Relaxed surfaces of AuLiGa2O4 (P-3m1)

Miller indices refer to the conventional cell with roughly a = 3.0 Å, c = 10.9 Å. A slab's termination, or an adsorbate's site, needn't be the most stable one. Unless it was free, the lattice is the bulk crystal's, which may come from another functional.

A (01-12) slab (5 Au, 10 Ga, 5 Li and 20 O atoms), relaxed in r2SCAN:
40
Lattice="2.9556 0 0 0 12.1189 0 0 0 25.2756" pbc="T T F"
O 0 1.92 7.15
Ga 1.478 3.002 7.641
O 0 4.419 7.853
Au 0 12.089 7.903
Li 1.478 6.012 8.014
O 0 7.592 8.222
Ga 1.478 8.765 8.567
O 0 10.131 8.719
O 1.478 2.975 9.575
Ga 0 4.258 9.843
O 1.478 5.595 10.146
Au 1.478 1.043 10.332
Li 0 7.09 10.34
O 1.478 8.678 10.525
Ga 0 10.009 10.775
O 1.478 11.243 11.125
O 0 4.103 11.82
Ga 1.478 5.358 12.16
O 0 6.681 12.472
Au 0 2.163 12.638
Li 1.478 8.222 12.638
O 0 9.763 12.804
Ga 1.478 11.086 13.115
O 0 0.222 13.455
O 1.478 5.201 14.151
Ga 0 6.435 14.501
O 1.478 7.766 14.75
Au 1.478 3.282 14.943
Li 0 9.354 14.936
O 1.478 10.849 15.13
Ga 0 0.067 15.432
O 1.478 1.35 15.7
O 0 6.313 16.556
Ga 1.478 7.679 16.708
O 0 8.852 17.054
Li 1.478 10.432 17.262
Au 0 4.355 17.373
O 0 12.025 17.423
Ga 1.478 1.323 17.635
O 0 2.405 18.126

A (01-11) slab (10 Au, 20 Ga, 10 Li and 40 O atoms), relaxed in r2SCAN:
80
Lattice="5.9113 0 0 -1.4778 11.2788 0 0 0 26.6844" pbc="T T F"
Li 0 5.623 7.389
O 1.415 6.864 7.719
O 4.497 6.863 7.719
O 0.001 2.032 7.861
O 2.956 2.026 7.851
Ga 2.956 7.812 8.239
Ga 0 7.993 8.308
Au 1.483 11.26 8.266
Au 4.428 11.263 8.262
Ga 1.488 2.961 8.579
Ga 4.424 2.962 8.58
O 1.499 9.218 8.725
O 4.412 9.219 8.722
O 0.001 4.355 8.966
O 2.956 4.304 9.094
Li 1.541 5.804 9.523
Li 4.373 5.806 9.526
O -0.001 7.423 10.189
O 2.956 7.379 10.156
O 1.458 2.577 10.461
O 4.454 2.576 10.461
Ga 1.484 8.639 10.686
Ga 4.427 8.64 10.685
Au 1.472 0.534 10.864
Au 4.439 0.53 10.862
Ga 0.001 3.783 11.008
Ga 2.956 3.769 11.004
O 0 9.787 11.293
O 2.956 9.775 11.292
O 1.47 5.014 11.545
O 4.442 5.015 11.541
Li 0.003 6.516 12.067
Li 2.952 6.513 12.088
O 1.481 7.983 12.625
O 4.43 7.986 12.632
O 0 3.223 12.902
O 2.956 3.224 12.893
Ga 0.001 9.21 13.194
Ga 2.954 9.208 13.201
Au -0.001 1.163 13.347
Au 2.957 1.161 13.337
Ga 1.477 4.392 13.491
Ga 4.435 4.395 13.484
O 1.478 10.379 13.782
O 4.433 10.379 13.792
O -0.003 5.62 14.059
O 2.959 5.617 14.053
Li 1.475 7.087 14.617
Li 4.437 7.089 14.596
O 0.008 8.588 15.14
O 2.947 8.588 15.143
O 1.478 3.815 15.391
O 4.434 3.827 15.392
Ga 1.477 9.819 15.677
Ga 4.433 9.833 15.68
Au 1.484 1.789 15.82
Au 4.428 1.794 15.823
Ga -0.006 4.964 15.998
Ga 2.962 4.963 15.999
O 0.02 11.025 16.224
O 2.935 11.026 16.223
O 1.479 6.18 16.496
O 4.433 6.224 16.529
Li -0.063 7.798 17.161
Li 3.016 7.797 17.158
O 4.434 9.298 17.591
O 1.477 9.247 17.719
O -0.021 4.384 17.96
O 2.978 4.383 17.963
Ga -0.01 10.641 18.105
Ga 2.965 10.641 18.104
Au -0.006 2.342 18.419
Au 2.961 2.339 18.422
Ga 1.478 5.609 18.377
Ga 4.433 5.791 18.445
O 0 0.297 18.834
O 2.955 0.292 18.823
O 0.063 6.739 18.965
O 2.893 6.74 18.965
Li 1.478 7.979 19.296

A (01-13) slab (10 Au, 20 Ga, 10 Li and 40 O atoms), relaxed in r2SCAN:
80
Lattice="2.9556 0 0 0 26.805 0 0 0 24.7094" pbc="T T F"
Au 0 0.064 7.183
O 1.478 3.283 7.961
O 0 16.628 8.064
Li 0 7.581 8.174
O 1.478 8.951 8.179
Li 1.478 20.749 8.24
O 0 22.232 8.218
O 0 24.783 8.189
Ga 0 4.472 8.265
O 1.478 5.824 8.253
Ga 0 10.252 8.302
O 1.478 11.517 8.264
Ga 1.478 23.469 8.325
Ga 1.478 17.776 8.388
O 0 19.186 8.374
Au 1.478 1.53 9.039
Au 0 14.869 9.134
Ga 0 25.201 10.138
O 0 4.679 10.185
Ga 1.478 11.825 10.154
O 1.478 26.542 10.204
Ga 1.478 6.038 10.254
Li 1.478 8.946 10.303
O 0 10.463 10.305
O 0 13.175 10.297
O 1.478 18.06 10.308
O 1.478 23.832 10.26
O 0 7.334 10.362
Ga 0 19.38 10.366
Li 0 22.233 10.375
O 1.478 20.717 10.466
Au 0 2.918 11.23
Au 1.478 16.31 11.387
O 1.478 6.142 12.239
O 1.478 11.98 12.227
O 0 25.368 12.163
Ga 1.478 26.7 12.213
O 0 1.192 12.348
Ga 0 13.268 12.298
Ga 0 7.467 12.411
Li 0 10.368 12.355
O 0 19.543 12.361
Li 1.478 23.77 12.355
O 1.478 8.755 12.483
O 1.478 14.593 12.47
Ga 1.478 20.84 12.497
O 0 22.172 12.546
Au 1.478 4.425 13.322
Au 0 17.817 13.48
O 1.478 0.018 14.243
Ga 0 1.356 14.344
O 0 13.401 14.348
Li 0 25.308 14.335
O 1.478 2.675 14.401
O 0 7.56 14.413
O 0 10.272 14.405
Li 1.478 11.789 14.406
O 1.478 23.708 14.45
Ga 1.478 14.697 14.456
O 0 16.056 14.524
O 1.478 20.998 14.505
Ga 1.478 8.911 14.556
Ga 0 22.34 14.572
Au 0 5.867 15.575
Au 1.478 19.206 15.67
O 0 1.549 16.335
Ga 1.478 2.96 16.321
O 1.478 9.218 16.445
Ga 0 10.483 16.407
Ga 0 16.263 16.444
Ga 1.478 24.072 16.385
O 1.478 11.785 16.53
Li 0 13.155 16.535
O 1.478 14.911 16.456
O 0 22.757 16.52
O 0 25.308 16.491
Li 1.478 26.791 16.469
O 0 4.107 16.646
O 1.478 17.452 16.749
Au 0 20.671 17.526

A (01-14) slab (12 Au, 24 Ga, 12 Li and 48 O atoms), relaxed in r2SCAN:
96
Lattice="5.9113 0 0 0 15.0163 0 0 0 25.4545" pbc="T T F"
Li 0 7.114 7.213
Au 0 0.072 7.439
O 1.505 3.338 7.508
O 4.406 3.338 7.508
O 1.428 5.885 7.454
O 4.483 5.885 7.454
Ga 2.956 4.598 7.631
Ga 0 4.473 7.716
O 0 13.234 8.459
O 2.956 13.241 8.495
O 0 10.743 8.807
O 2.956 10.689 8.835
Ga 1.507 11.973 8.771
Ga 4.404 11.973 8.771
Au 1.522 1.787 8.863
Au 4.39 1.787 8.863
Li 1.519 9.328 9.127
Li 4.392 9.328 9.127
O 0 7.733 9.239
Ga 1.495 6.399 9.391
Ga 4.417 6.399 9.391
O 2.956 7.745 9.357
O 2.956 5.072 9.508
O 0 5.067 9.555
O 1.478 0.204 10.271
O 4.433 0.204 10.271
Ga 2.956 13.902 10.32
Ga 0 13.876 10.4
O 1.464 12.544 10.657
O 4.448 12.544 10.657
Au 2.956 3.482 10.836
Au 0 3.495 10.88
Li 0 10.994 10.962
Li 2.956 10.99 10.979
O 1.472 9.466 11.22
O 4.44 9.466 11.22
O 1.465 6.808 11.343
O 4.446 6.808 11.343
Ga 0 8.116 11.303
Ga 2.956 8.105 11.309
Ga 1.48 0.622 12.237
Ga 4.431 0.622 12.237
O 0 1.929 12.209
O 2.956 1.937 12.207
O 0 14.314 12.362
O 2.956 14.313 12.353
Au 1.48 5.236 12.727
Au 4.431 5.236 12.727
Li 1.5 12.744 12.727
Li 4.411 12.744 12.727
O 0 11.174 13.092
O 2.956 11.175 13.101
O 0 8.542 13.246
O 2.956 8.535 13.248
Ga 1.48 9.85 13.218
Ga 4.431 9.85 13.218
Ga 2.956 2.366 14.146
O 1.465 3.664 14.112
O 4.446 3.664 14.112
O 1.472 1.006 14.235
O 4.44 1.006 14.235
Ga 0 2.356 14.152
Li 0 14.494 14.493
Li 2.956 14.498 14.475
Au 0 6.976 14.575
Au 2.956 6.989 14.619
O 1.464 12.944 14.798
O 4.448 12.944 14.798
Ga 0 11.612 15.054
Ga 2.956 11.586 15.135
O 1.478 10.267 15.183
O 4.433 10.267 15.183
O 0 5.405 15.9
O 2.956 5.399 15.947
O 2.956 2.726 16.097
Ga 1.495 4.073 16.064
Ga 4.417 4.073 16.064
O 0 2.738 16.216
Li 1.519 1.144 16.328
Li 4.392 1.144 16.328
Au 1.522 8.685 16.591
Au 4.39 8.685 16.591
O 0 14.745 16.647
O 2.956 14.799 16.619
Ga 1.507 13.515 16.683
Ga 4.404 13.515 16.683
O 2.956 12.247 16.96
O 0 12.254 16.995
Ga 0 5.999 17.739
Ga 2.956 5.874 17.823
O 1.505 7.133 17.946
O 4.406 7.133 17.946
O 1.428 4.587 18
O 4.483 4.587 18
Au 0 10.4 18.015
Li 0 3.357 18.242
